Relaxed structures from a DFT study of Mo substituting for Si at the Σ11 (113)[1-10] symmetric tilt grain boundary in fluorite CoSi2

They can include metastable forms and reference structures, such as a clean host or a free molecule. Learned potentials proposed many of the starting structures, and made any amorphous part.

A periodic cell (Co32MoSi63), relaxed in r2SCAN:
96
Lattice="10.6311 0 0 0 10.6311 0 0 0 10.6311" pbc="T T T"
Si 1.326 1.328 1.328
Si 3.948 1.329 1.329
Mo 6.641 1.332 1.329
Si 9.334 1.328 1.327
Si 1.325 3.994 1.329
Si 3.971 3.997 1.331
Si 6.642 4.024 1.33
Si 9.311 3.998 1.321
Si 1.327 6.641 1.325
Si 3.977 6.646 1.33
Si 6.641 6.641 1.325
Si 9.304 6.647 1.329
Si 1.325 9.297 1.328
Si 3.973 9.289 1.321
Si 6.641 9.27 1.329
Si 9.312 9.288 1.33
Co 0.001 2.659 2.657
Co 5.302 2.667 2.666
Co 2.646 5.322 2.659
Co 7.972 5.323 2.659
Co 0.005 7.965 2.659
Co 5.311 7.967 2.658
Co 2.648 10.629 2.658
Co 7.978 10.624 2.664
Si 1.324 1.331 3.992
Si 3.972 1.33 3.995
Si 6.639 1.329 4.022
Si 9.31 1.325 3.995
Si 1.328 3.984 3.984
Si 3.97 4.001 4
Si 6.638 3.998 3.996
Si 9.294 3.984 3.983
Si 1.324 6.646 3.995
Si 3.982 6.64 3.984
Si 6.64 6.647 3.993
Si 9.301 6.645 3.986
Si 1.324 9.299 3.984
Si 3.985 9.308 3.983
Si 6.645 9.289 3.996
Si 9.309 9.292 3.998
Co 2.646 2.658 5.321
Co 7.971 2.66 5.319
Co 5.31 5.324 5.321
Co 10.627 5.314 5.314
Co 2.655 7.974 5.314
Co 7.972 7.966 5.322
Co 0.003 10.628 5.319
Co 5.309 10.629 5.321
Si 1.326 1.322 6.64
Si 3.976 1.332 6.646
Si 6.644 1.326 6.641
Si 9.303 1.331 6.644
Si 1.325 3.995 6.644
Si 3.984 3.984 6.637
Si 6.64 3.995 6.645
Si 9.3 3.984 6.644
Si 1.326 6.644 6.642
Si 3.976 6.645 6.645
Si 6.642 6.641 6.643
Si 9.306 6.647 6.644
Si 1.325 9.298 6.645
Si 3.984 9.299 6.645
Si 6.639 9.298 6.645
Si 9.3 9.299 6.638
Co 0.005 2.659 7.963
Co 5.311 2.66 7.966
Co 2.655 5.313 7.973
Co 7.973 5.322 7.964
Co 5.309 7.965 7.965
Co 10.627 7.975 7.974
Co 2.648 10.628 7.965
Co 7.973 10.627 7.965
Si 1.325 1.331 9.296
Si 3.974 1.323 9.287
Si 6.641 1.329 9.266
Si 9.311 1.33 9.287
Si 1.323 3.985 9.299
Si 3.986 3.984 9.306
Si 6.647 3.996 9.286
Si 9.311 4 9.289
Si 1.326 6.646 9.295
Si 3.984 6.645 9.299
Si 6.641 6.646 9.297
Si 9.3 6.639 9.298
Si 1.33 9.298 9.299
Si 3.972 9.293 9.291
Si 6.638 9.289 9.288
Si 9.295 9.308 9.306
Co 2.649 2.659 10.628
Co 7.98 2.667 10.62
Co 0.004 5.323 10.627
Co 5.309 5.319 10.628
Co 2.648 7.965 10.628
Co 7.972 7.967 10.628
Co 0.005 10.629 10.627
Co 5.306 10.623 10.622

A periodic cell (Co60MoSi119), relaxed in r2SCAN with the first 26 atoms held:
180
Lattice="9.3966 6.233 0 -5.638 6.233 0 0 0 24.167" pbc="T T T"
Si -1.751 3.025 0.036
Si 1.753 2.995 0.038
Si 3.632 9.229 0.038
Si 0.128 9.258 0.036
Si -3.774 4.719 1.103
Si 3.744 4.719 1.103
Si 0.012 4.784 1.135
Si 1.891 11.017 1.135
Si -1.89 6.442 1.382
Si 5.627 6.442 1.382
Si 0.009 0.153 1.489
Si 1.889 6.386 1.489
Si 1.903 6.186 22.574
Si 3.783 12.419 22.574
Si -1.891 6.326 22.694
Si 5.626 6.326 22.694
Co -0.003 2.228 22.853
Co 1.876 8.461 22.853
Si -3.765 4.527 23.04
Si 3.752 4.527 23.04
Si -0.001 4.692 23.037
Si 1.878 10.925 23.037
Co -3.831 6.83 24.094
Co 3.687 6.83 24.094
Co 0.06 6.886 24.142
Co 7.578 6.886 24.142
Co -1.873 4.108 2.03
Co 5.644 4.109 2.032
Co 1.869 4.044 2.054
Co 3.749 10.277 2.055
Si 1.882 1.765 2.289
Si -0.001 8.031 2.286
Si 3.761 7.998 2.289
Si 7.516 8.031 2.286
Si -0.013 3.49 3.292
Si 3.768 3.489 3.277
Si 1.866 9.721 3.29
Si 5.649 9.719 3.274
Co -0.003 1.211 3.483
Co -1.874 7.441 3.453
Co 1.876 7.444 3.483
Co 5.643 7.438 3.452
Si 1.877 5.188 4.049
Si 3.758 11.423 4.049
Si -1.876 5.197 4.052
Si 5.637 5.193 4.061
Si -3.753 6.876 4.723
Si -0.006 6.887 4.746
Si 3.764 6.873 4.719
Si 7.511 6.887 4.745
Co -3.755 4.624 5.25
Co -0.002 4.632 5.263
Co 3.757 4.624 5.257
Co 1.877 10.864 5.261
Si 5.643 8.549 5.547
Si -1.872 8.552 5.547
Si -0.004 2.324 5.552
Si 1.873 8.558 5.555
Si -1.881 4.06 6.442
Si 1.876 4.054 6.436
Si 3.761 10.279 6.422
Si 5.635 4.044 6.452
Co 1.883 1.743 6.725
Co 3.756 7.965 6.721
Co -0.001 7.99 6.763
Co 7.515 7.992 6.765
Si -3.761 5.732 7.247
Si 0.007 5.732 7.258
Si 3.743 5.724 7.258
Si 7.524 5.733 7.252
Si 0.004 1.186 7.948
Si -1.874 7.418 7.949
Si 1.872 7.407 7.95
Si 5.631 7.412 7.955
Co -1.877 5.192 8.51
Co 1.865 5.168 8.522
Co 5.633 5.167 8.495
Co 3.765 11.398 8.492
Si 1.897 2.845 8.675
Si -1.879 2.902 8.735
Si 3.762 9.08 8.662
Si -0.008 9.077 8.809
Si 1.815 10.824 9.642
Si -3.671 4.62 9.707
Si -0.078 4.636 9.707
Si 3.829 4.578 9.674
Co 0.034 2.34 9.985
Co -1.898 8.46 10.008
Co 1.91 8.519 9.975
Co 5.617 8.537 9.993
Si -0.034 0.051 10.472
Si -1.836 6.165 10.646
Si 5.66 6.151 10.572
Si 1.807 6.297 10.558
Co 3.758 10.223 10.742
Co 1.893 3.991 10.755
Si 1.874 1.52 10.929
Si 3.769 7.758 10.907
Si 7.522 7.951 10.937
Si 0.012 8.044 11.305
Co 7.601 5.723 11.917
Co -3.84 5.595 12.046
Co 0.059 5.621 11.986
Co 3.701 5.662 11.973
Si 0.116 3.245 12.108
Si 3.567 3.191 12.072
Si 2.09 9.445 12.067
Si 5.523 9.472 12.099
Mo 5.654 3.888 13.124
Si 1.881 1.465 13.21
Si 3.721 7.718 13.201
Si 7.558 7.807 13.173
Si -1.81 6.101 13.449
Si 1.8 6.159 13.542
Si 5.664 6.229 13.516
Si 3.741 12.346 13.564
Co 0.025 2.212 14.139
Co -1.909 8.401 14.114
Co 1.911 8.436 14.144
Co 5.629 8.41 14.111
Si -3.728 4.501 14.336
Si -0.012 4.512 14.326
Si 3.657 4.516 14.448
Si 1.951 10.708 14.541
Si -0.014 8.91 15.348
Si -1.877 2.784 15.357
Si 1.899 2.758 15.37
Si 3.771 8.994 15.373
Co -1.871 5.058 15.529
Co 1.841 5.047 15.573
Co 5.626 5.06 15.576
Co 3.795 11.284 15.581
Si 0.012 1.073 16.137
Si -1.879 7.294 16.113
Si 1.87 7.294 16.116
Si 5.637 7.297 16.147
Si -3.734 5.602 16.832
Si -0.016 5.606 16.819
Si 3.752 5.604 16.844
Si 7.514 5.623 16.835
Co 1.89 1.624 17.343
Co 3.753 7.856 17.34
Co 7.519 7.868 17.333
Co -0.004 7.858 17.351
Si -1.881 3.941 17.633
Si 1.871 3.928 17.644
Si 5.63 3.927 17.63
Si 3.777 10.16 17.65
Si 0.006 2.199 18.516
Si -1.878 8.425 18.533
Si 1.879 8.43 18.52
Si 5.638 8.425 18.526
Co -0.003 4.507 18.819
Co 1.882 10.739 18.811
Co -3.751 4.49 18.854
Co 3.755 4.489 18.851
Si -3.762 6.746 19.334
Si 0.004 6.745 19.334
Si 3.749 6.747 19.336
Si 7.526 6.752 19.332
Si -1.872 5.058 20.048
Si 1.874 5.057 20.042
Si 5.644 5.056 20.038
Si 3.757 11.291 20.039
Co 0.004 1.071 20.59
Co -1.876 7.296 20.593
Co 1.875 7.305 20.591
Co 5.64 7.293 20.587
Si -0.009 3.388 20.762
Si 3.763 3.353 20.826
Si 1.872 9.622 20.761
Si 5.645 9.584 20.826
Si 1.952 1.625 21.768
Si -0.08 7.881 21.786
Si 3.83 7.858 21.763
Si 7.439 7.879 21.782
Co 1.849 3.908 22.083
Co -1.854 3.96 22.099
Co 5.663 3.962 22.096
Co 3.73 10.142 22.082

A periodic cell (Co60MoSi119), relaxed in r2SCAN with the first 26 atoms held:
180
Lattice="9.3966 6.233 0 -5.638 6.233 0 0 0 24.167" pbc="T T T"
Si -1.751 3.025 0.036
Si 1.753 2.995 0.038
Si 3.632 9.229 0.038
Si 0.128 9.258 0.036
Si -3.774 4.719 1.103
Si 3.744 4.719 1.103
Si 0.012 4.784 1.135
Si 1.891 11.017 1.135
Si -1.89 6.442 1.382
Si 5.627 6.442 1.382
Si 0.009 0.153 1.489
Si 1.889 6.386 1.489
Si 1.903 6.186 22.574
Si 3.783 12.419 22.574
Si -1.891 6.326 22.694
Si 5.626 6.326 22.694
Co -0.003 2.228 22.853
Co 1.876 8.461 22.853
Si -3.765 4.527 23.04
Si 3.752 4.527 23.04
Si -0.001 4.692 23.037
Si 1.878 10.925 23.037
Co -3.831 6.83 24.094
Co 3.687 6.83 24.094
Co 0.06 6.886 24.142
Co 7.578 6.886 24.142
Co -1.873 4.11 2.03
Co 5.644 4.112 2.034
Co 1.87 4.046 2.054
Co 3.749 10.279 2.055
Si 1.882 1.768 2.289
Si 0 8.034 2.285
Si 3.762 8.001 2.292
Si 7.516 8.033 2.287
Si -0.014 3.493 3.291
Si 3.767 3.497 3.281
Si 1.868 9.727 3.295
Si 5.649 9.724 3.275
Co -0.003 1.214 3.483
Co -1.874 7.448 3.452
Co 1.875 7.447 3.485
Co 5.644 7.441 3.456
Si -1.878 5.204 4.048
Si 1.879 5.193 4.048
Si 3.757 11.427 4.048
Si 5.639 5.197 4.064
Si -3.751 6.885 4.728
Si -0.008 6.893 4.744
Si 3.765 6.883 4.724
Si 7.512 6.894 4.747
Co -3.753 4.634 5.249
Co -0.005 4.641 5.257
Co 3.755 4.634 5.264
Co 1.88 10.869 5.27
Si -1.877 8.561 5.547
Si 5.645 8.56 5.546
Si -0.007 2.335 5.553
Si 1.878 8.563 5.558
Si -1.881 4.07 6.444
Si 1.865 4.072 6.44
Si 3.773 10.291 6.43
Si 5.634 4.055 6.463
Co 1.878 1.762 6.726
Co 3.764 7.976 6.73
Co -0.004 7.998 6.755
Co 7.516 8.001 6.773
Si -0.006 5.748 7.248
Si 7.527 5.748 7.242
Si -3.752 5.75 7.243
Si 3.742 5.74 7.255
Si 0.011 1.208 7.955
Si -1.889 7.437 7.977
Si 1.877 7.431 7.964
Si 5.638 7.427 7.954
Co -1.877 5.203 8.502
Co 1.829 5.196 8.527
Co 5.633 5.181 8.509
Co 3.793 11.425 8.506
Si -1.878 2.922 8.743
Si 1.878 2.87 8.684
Si 3.783 9.097 8.676
Si -0.012 9.014 8.793
Si 1.906 10.81 9.531
Si 3.718 4.618 9.595
Si -3.64 4.663 9.749
Si -0.1 4.654 9.724
Co 0.033 2.351 10
Co -1.977 8.559 9.978
Co 1.977 8.57 9.955
Co 5.627 8.56 10.017
Si -0.026 0.07 10.509
Si 5.694 6.339 10.501
Si -1.804 6.247 10.622
Si 1.716 6.368 10.577
Co 1.832 4.061 10.803
Co 3.807 10.259 10.786
Si 1.884 1.562 10.961
Mo 5.649 3.996 11.021
Si 3.74 7.786 10.96
Si 7.546 7.981 10.973
Si 0.104 3.249 12.138
Si 3.583 3.239 12.141
Co -3.819 5.602 12.086
Co 0.047 5.634 12.065
Co 7.634 5.698 12.112
Si 2.069 9.496 12.149
Si 5.529 9.472 12.138
Co 3.661 5.631 12.168
Si 0.017 7.946 12.78
Si 1.869 1.453 13.232
Si 3.751 7.685 13.241
Si 7.534 7.77 13.21
Si 5.649 6.017 13.49
Si -1.832 6.076 13.451
Si 1.815 6.139 13.57
Si 3.759 12.338 13.605
Co -1.867 8.356 14.089
Co 1.873 8.424 14.118
Co 5.63 8.387 14.131
Co 0.019 2.215 14.158
Si -3.747 4.473 14.371
Si -0.007 4.513 14.352
Si 3.734 4.457 14.392
Si 1.894 10.711 14.407
Si -0.012 8.958 15.293
Si -1.884 2.77 15.367
Si 1.909 2.764 15.37
Si 3.76 8.991 15.376
Co -1.881 5.05 15.54
Co 1.87 5.037 15.579
Co 5.634 5.029 15.555
Co 3.771 11.265 15.594
Si 0.006 1.057 16.141
Si -1.867 7.289 16.121
Si 1.864 7.288 16.112
Si 5.633 7.278 16.139
Si -3.745 5.592 16.837
Si -0.009 5.602 16.81
Si 3.76 5.584 16.827
Si 7.511 5.599 16.814
Co 1.893 1.616 17.341
Co 3.75 7.84 17.34
Co -0.002 7.855 17.329
Co 7.516 7.853 17.338
Si -1.884 3.93 17.636
Si 1.881 3.921 17.643
Si 5.632 3.917 17.621
Si 3.766 10.147 17.65
Si 0.004 2.19 18.514
Si -1.872 8.42 18.525
Si 1.874 8.424 18.512
Si 5.635 8.415 18.523
Co -0.002 4.5 18.813
Co 1.879 10.732 18.814
Co -3.754 4.481 18.856
Co 3.759 4.482 18.851
Si -3.763 6.739 19.333
Si 0.008 6.744 19.323
Si 3.749 6.738 19.335
Si 7.524 6.743 19.332
Si -1.872 5.053 20.044
Si 1.874 5.052 20.037
Si 5.643 5.05 20.035
Si 3.755 11.285 20.037
Co 0.002 1.069 20.589
Co -1.875 7.291 20.588
Co 1.877 7.302 20.59
Co 5.639 7.288 20.588
Si 3.765 3.348 20.825
Si -0.007 3.385 20.759
Si 1.871 9.617 20.76
Si 5.644 9.579 20.827
Si 1.952 1.624 21.764
Si -0.08 7.879 21.783
Si 3.829 7.857 21.764
Si 7.438 7.878 21.781
Co 1.85 3.908 22.082
Co -1.854 3.958 22.098
Co 5.663 3.961 22.097
Co 3.729 10.141 22.082

A periodic cell (Co60MoSi119), relaxed in r2SCAN with the first 26 atoms held:
180
Lattice="9.3966 6.233 0 -5.638 6.233 0 0 0 24.167" pbc="T T T"
Si -1.751 3.025 0.036
Si 1.753 2.995 0.038
Si 3.632 9.229 0.038
Si 0.128 9.258 0.036
Si -3.774 4.719 1.103
Si 3.744 4.719 1.103
Si 0.012 4.784 1.135
Si 1.891 11.017 1.135
Si -1.89 6.442 1.382
Si 5.627 6.442 1.382
Si 0.009 0.153 1.489
Si 1.889 6.386 1.489
Si 1.903 6.186 22.574
Si 3.783 12.419 22.574
Si -1.891 6.326 22.694
Si 5.626 6.326 22.694
Co -0.003 2.228 22.853
Co 1.876 8.461 22.853
Si -3.765 4.527 23.04
Si 3.752 4.527 23.04
Si -0.001 4.692 23.037
Si 1.878 10.925 23.037
Co -3.831 6.83 24.094
Co 3.687 6.83 24.094
Co 0.06 6.886 24.142
Co 7.578 6.886 24.142
Co -1.873 4.108 2.03
Co 5.644 4.108 2.03
Co 1.87 4.045 2.053
Co 3.749 10.278 2.054
Si 1.882 1.765 2.287
Si 0 8.031 2.284
Si 3.762 7.999 2.288
Si 7.516 8.032 2.284
Si -0.012 3.487 3.287
Si 3.768 3.486 3.272
Si 1.867 9.721 3.287
Si 5.648 9.72 3.272
Co -0.003 1.211 3.482
Co -1.874 7.44 3.45
Co 1.877 7.444 3.481
Co 5.643 7.44 3.451
Si 1.878 5.19 4.047
Si 3.757 11.422 4.048
Si -1.876 5.196 4.053
Si 5.64 5.196 4.053
Si -3.752 6.875 4.719
Si -0.006 6.886 4.74
Si 3.765 6.875 4.718
Si 7.512 6.887 4.743
Co -3.756 4.624 5.247
Co 3.759 4.624 5.247
Co -0.002 4.63 5.258
Co 1.877 10.864 5.259
Si -1.873 8.55 5.543
Si 5.644 8.55 5.544
Si -0.004 2.324 5.553
Si 1.875 8.557 5.551
Si 1.88 4.047 6.425
Si -1.881 4.054 6.439
Si 5.634 4.053 6.437
Si 3.761 10.281 6.424
Co 1.882 1.738 6.722
Co 3.76 7.971 6.721
Co -0.002 7.987 6.76
Co 7.515 7.99 6.765
Si -3.763 5.728 7.243
Si 0.009 5.731 7.249
Si 3.751 5.727 7.242
Si 7.525 5.733 7.247
Si 0.006 1.184 7.946
Si 1.885 7.412 7.942
Si -1.883 7.415 7.952
Si 5.631 7.417 7.954
Co -1.878 5.177 8.502
Co 1.881 5.163 8.502
Co 5.632 5.179 8.498
Co 3.763 11.402 8.495
Si 1.89 2.848 8.671
Si -1.885 2.887 8.741
Si -0.008 9.12 8.734
Si 3.768 9.084 8.668
Si -3.678 4.594 9.691
Si -0.071 4.608 9.678
Si 3.839 4.584 9.693
Si 1.814 10.848 9.654
Co 0.031 2.322 9.992
Co -1.897 8.503 10.009
Co 5.611 8.508 10.013
Co 1.905 8.559 9.983
Si -0.023 0.051 10.478
Si 1.861 6.277 10.477
Si -1.867 6.139 10.602
Si 5.644 6.16 10.583
Co 3.767 10.239 10.748
Co 1.883 3.995 10.762
Si 1.884 1.541 10.944
Si 3.75 7.789 10.961
Si 0.013 7.933 10.959
Si 7.525 7.941 10.963
Co 0.069 5.622 11.995
Co 3.688 5.565 12.039
Co 7.581 5.64 11.985
Si 0.119 3.234 12.116
Si 3.64 3.206 12.119
Co -3.802 5.584 12.053
Si 1.973 9.451 12.061
Si 5.519 9.454 12.118
Si 1.869 1.461 13.209
Si -0.001 7.7 13.19
Si 3.747 7.651 13.22
Si 7.528 7.742 13.199
Si 5.617 6.034 13.404
Si -1.875 6.01 13.459
Si 3.784 12.339 13.547
Si 1.865 6.052 13.563
Co 0.013 2.192 14.137
Co -1.891 8.343 14.116
Co 1.88 8.365 14.139
Co 5.624 8.362 14.114
Mo 1.875 10.699 14.302
Si -3.742 4.43 14.384
Si 3.736 4.416 14.386
Si -0.004 4.464 14.374
Si -0.023 8.978 15.348
Si -1.889 2.74 15.359
Si 1.89 2.733 15.381
Si 3.77 8.991 15.36
Co -1.872 5.025 15.541
Co 5.621 5.035 15.533
Co 1.873 5.005 15.578
Co 3.77 11.271 15.573
Si 1.878 7.249 16.139
Si -1.885 7.268 16.144
Si 0.018 1.06 16.15
Si 5.624 7.282 16.15
Si -3.746 5.583 16.833
Si -0.006 5.594 16.818
Si 3.754 5.59 16.84
Si 7.512 5.611 16.799
Co 7.513 7.849 17.342
Co 0.003 7.858 17.328
Co 3.744 7.862 17.342
Co 1.894 1.608 17.359
Si -1.884 3.92 17.638
Si 1.885 3.907 17.648
Si 5.611 3.927 17.645
Si 3.781 10.159 17.655
Si 0.002 2.191 18.52
Si -1.87 8.42 18.536
Si 1.871 8.427 18.518
Si 5.636 8.42 18.53
Co 0 4.499 18.817
Co 1.875 10.74 18.795
Co -3.747 4.484 18.863
Co 3.752 4.486 18.862
Si -3.766 6.739 19.347
Si 0.003 6.744 19.33
Si 3.751 6.743 19.334
Si 7.523 6.748 19.343
Si -1.866 5.058 20.05
Si 1.871 5.06 20.043
Si 5.641 5.055 20.042
Si 3.754 11.286 20.037
Co -0.002 1.066 20.594
Co -1.875 7.292 20.597
Co 1.877 7.308 20.59
Co 5.641 7.29 20.592
Si 3.761 3.349 20.831
Si -0.007 3.384 20.764
Si 1.872 9.626 20.757
Si 5.646 9.58 20.831
Si 1.952 1.625 21.768
Si -0.077 7.88 21.781
Si 3.827 7.858 21.76
Si 7.437 7.878 21.786
Co 1.848 3.91 22.083
Co -1.853 3.959 22.099
Co 5.664 3.961 22.096
Co 3.728 10.142 22.081

A periodic cell (Co60MoSi119), relaxed in r2SCAN with the first 26 atoms held:
180
Lattice="9.3966 6.233 0 -5.638 6.233 0 0 0 24.167" pbc="T T T"
Si -1.751 3.025 0.036
Si 1.753 2.995 0.038
Si 3.632 9.229 0.038
Si 0.128 9.258 0.036
Si -3.774 4.719 1.103
Si 3.744 4.719 1.103
Si 0.012 4.784 1.135
Si 1.891 11.017 1.135
Si -1.89 6.442 1.382
Si 5.627 6.442 1.382
Si 0.009 0.153 1.489
Si 1.889 6.386 1.489
Si 1.903 6.186 22.574
Si 3.783 12.419 22.574
Si -1.891 6.326 22.694
Si 5.626 6.326 22.694
Co -0.003 2.228 22.853
Co 1.876 8.461 22.853
Si -3.765 4.527 23.04
Si 3.752 4.527 23.04
Si -0.001 4.692 23.037
Si 1.878 10.925 23.037
Co -3.831 6.83 24.094
Co 3.687 6.83 24.094
Co 0.06 6.886 24.142
Co 7.578 6.886 24.142
Co -1.873 4.111 2.035
Co 5.643 4.109 2.034
Co 1.87 4.045 2.056
Co 3.749 10.281 2.056
Si 1.884 1.765 2.287
Si -0.005 8.034 2.293
Si 3.761 7.999 2.288
Si 7.522 8.031 2.29
Si -0.011 3.497 3.296
Si 3.767 3.496 3.281
Si 1.867 9.732 3.293
Si 5.647 9.72 3.27
Co 0.008 1.217 3.495
Co -1.882 7.446 3.469
Co 5.644 7.442 3.452
Co 1.877 7.45 3.481
Si 1.879 5.198 4.045
Si 3.757 11.428 4.049
Si -1.868 5.2 4.057
Si 5.636 5.202 4.057
Si -3.752 6.894 4.748
Si 0.001 6.893 4.745
Si 3.765 6.883 4.726
Si 7.511 6.898 4.742
Co -3.753 4.623 5.247
Co 0.008 4.634 5.274
Co 3.753 4.63 5.262
Co 1.878 10.88 5.267
Si 1.886 8.57 5.543
Si 5.634 8.553 5.538
Si 0.012 2.331 5.564
Si -1.884 8.564 5.557
Si 1.884 4.057 6.448
Si 5.638 4.078 6.447
Si 3.744 10.295 6.444
Si -1.869 4.066 6.455
Co 3.759 7.995 6.73
Co 1.88 1.731 6.807
Co 0.025 8.015 6.756
Co 7.499 8.007 6.76
Si -3.781 5.69 7.179
Si 0.015 5.741 7.262
Si 3.754 5.749 7.255
Si 7.521 5.731 7.268
Si -0.08 1.208 7.917
Si -1.785 7.471 7.915
Si 1.891 7.444 7.951
Si 5.625 7.427 7.953
Co -1.881 5.191 8.522
Co 1.88 5.217 8.533
Co 5.64 5.199 8.517
Co 3.75 11.41 8.544
Si 1.881 2.993 8.726
Si 3.755 9.095 8.688
Si -1.887 2.9 8.752
Si 0.018 9.152 8.753
Mo -3.713 6.88 9.426
Si -0.079 4.616 9.699
Si 3.838 4.626 9.719
Si 1.816 10.855 9.698
Si -3.67 4.482 9.806
Co -0.024 2.364 9.989
Co 1.905 8.549 10.001
Co 5.606 8.486 10.017
Co -1.842 8.605 10.009
Si 1.846 6.284 10.53
Si 5.648 6.135 10.635
Si 9.355 6.257 10.727
Co 1.88 4.013 10.812
Si -1.79 6.147 10.784
Co 3.728 10.176 10.819
Si 3.751 7.765 10.96
Si 7.523 7.927 10.959
Si 0.007 7.974 10.972
Si 0.137 3.254 12.092
Si 3.627 3.255 12.095
Co -3.817 5.56 12.112
Co 0.089 5.639 12.062
Co 3.695 5.625 12.077
Co 7.547 5.601 12.062
Si 1.945 9.448 12.143
Si 5.531 9.422 12.14
Si 1.867 1.512 12.953
Si 3.738 7.712 13.236
Si 7.518 7.741 13.19
Si 0.016 7.751 13.201
Si 5.635 6.036 13.494
Si -1.889 6.05 13.492
Si 1.874 6.09 13.598
Si 3.763 12.326 13.573
Co 0.037 2.167 14.074
Co -1.922 8.357 14.053
Co 5.63 8.361 14.132
Co 1.879 8.416 14.167
Si -0.003 4.462 14.345
Si -3.762 4.449 14.36
Si 3.753 4.437 14.354
Si 1.875 10.707 14.377
Si -1.868 2.746 15.343
Si 1.885 2.709 15.329
Si -0.037 8.98 15.354
Si 3.769 8.982 15.385
Co -1.881 5.019 15.528
Co 5.621 5.019 15.543
Co 1.879 5.005 15.569
Co 3.763 11.258 15.566
Si 0.016 1.048 16.099
Si -1.896 7.271 16.1
Si 1.878 7.264 16.144
Si 5.632 7.266 16.145
Si -3.748 5.574 16.818
Si -0.009 5.583 16.797
Si 3.757 5.573 16.831
Si 7.509 5.588 16.799
Co 1.882 1.597 17.334
Co -0.017 7.836 17.321
Co 7.528 7.842 17.317
Co 3.758 7.831 17.353
Si -1.885 3.914 17.626
Si 1.883 3.897 17.628
Si 5.628 3.911 17.633
Si 3.763 10.141 17.64
Si 0.005 2.18 18.507
Si -1.883 8.408 18.521
Si 1.868 8.414 18.511
Si 5.648 8.409 18.52
Co -3.756 4.476 18.845
Co -0.001 4.49 18.804
Co 1.876 10.726 18.805
Co 3.757 4.472 18.852
Si -3.767 6.733 19.332
Si 0.003 6.735 19.324
Si 3.748 6.729 19.341
Si 7.527 6.739 19.322
Si -1.872 5.047 20.035
Si 1.871 5.045 20.031
Si 5.643 5.048 20.037
Si 3.753 11.281 20.032
Co -0.001 1.065 20.589
Co -1.877 7.285 20.588
Co 1.874 7.298 20.59
Co 5.643 7.287 20.586
Si 3.763 3.342 20.826
Si -0.006 3.381 20.757
Si 1.871 9.615 20.757
Si 5.644 9.578 20.823
Si 1.949 1.621 21.761
Si -0.08 7.877 21.781
Si 3.829 7.854 21.761
Si 7.44 7.877 21.78
Co 1.85 3.907 22.081
Co -1.854 3.959 22.094
Co 5.663 3.959 22.095
Co 3.729 10.14 22.079
